Relaxed crystal structures

Ca3Sc4O9 (C2/m), relaxed in r2SCAN:
{"group": "C2/m", "cell": {"a": 10.535, "b": 3.119, "c": 12.093, "beta": 102.18}, "sites": [["Ca", "2a", 0, 0, 0], ["Ca", "4i", 0.5576, 0, 0.2856], ["Sc", "4i", 0.768, 0, 0.1293], ["Sc", "4i", 0.8501, 0, 0.4365], ["O", "4i", 0.8969, 0, 0.281], ["O", "4i", 0.3622, 0, 0.055], ["O", "4i", 0.1484, 0, 0.1651], ["O", "4i", 0.2125, 0, 0.4053], ["O", "2d", 0, 0.5, 0.5]]}

Ca3Lu4O9 (C2/m), relaxed in r2SCAN:
{"group": "C2/m", "cell": {"a": 10.877, "b": 3.233, "c": 12.525, "beta": 102.53}, "sites": [["Ca", "2a", 0, 0, 0], ["Ca", "4i", 0.5575, 0, 0.283], ["Lu", "4i", 0.7679, 0, 0.1283], ["Lu", "4i", 0.8509, 0, 0.435], ["O", "4i", 0.9061, 0, 0.2795], ["O", "4i", 0.3647, 0, 0.0509], ["O", "4i", 0.1447, 0, 0.1642], ["O", "4i", 0.2093, 0, 0.4024], ["O", "2d", 0, 0.5, 0.5]]}

Ca3Sc4O9 (Amm2), relaxed in r2SCAN:
{"group": "Amm2", "cell": {"a": 23.652, "b": 3.118, "c": 10.533}, "sites": [["Ca", "2a", 0, 0, 0.5116], ["Ca", "4c", 0.1419, 0, -0.0018], ["Ca", "4c", 0.2846, 0, 0.4868], ["Ca", "2b", 0.5, 0, 0.2665], ["Sc", "4c", 0.0766, 0, 0.2617], ["Sc", "4c", 0.2064, 0, 0.7352], ["Sc", "4c", 0.36, 0, 0.7435], ["Sc", "4c", 0.423, 0, 0.012], ["O", "2a", 0, 0, 0.1718], ["O", "4c", 0.0598, 0, 0.8901], ["O", "4c", 0.1134, 0, 0.6486], ["O", "4c", 0.1693, 0, 0.3468], ["O", "4c", 0.2243, 0, 0.1067], ["O", "4c", 0.2821, 0, 0.8272], ["O", "4c", 0.3444, 0, 0.1135], ["O", "4c", 0.3908, 0, 0.3784], ["O", "4c", 0.4395, 0, 0.6421], ["O", "2b", 0.5, 0, 0.9252]]}

Ca3Sc4O9 (R3), relaxed in r2SCAN:
{"group": "R3", "cell": {"a": 5.525, "c": 23.437}, "sites": [["Ca", "3a", 0, 0, 0.012], ["Ca", "3a", 0, 0, 0.4017], ["Ca", "3a", 0, 0, 0.5763], ["Sc", "3a", 0, 0, 0.1453], ["Sc", "3a", 0, 0, 0.8312], ["Sc", "3a", 0, 0, 0.2696], ["Sc", "3a", 0, 0, 0.706], ["O", "9b", 0.59, -0.0053, -0.0111], ["O", "9b", 0.0084, 0.4053, 0.4292], ["O", "9b", 0.9785, 0.6025, 0.5383]]}
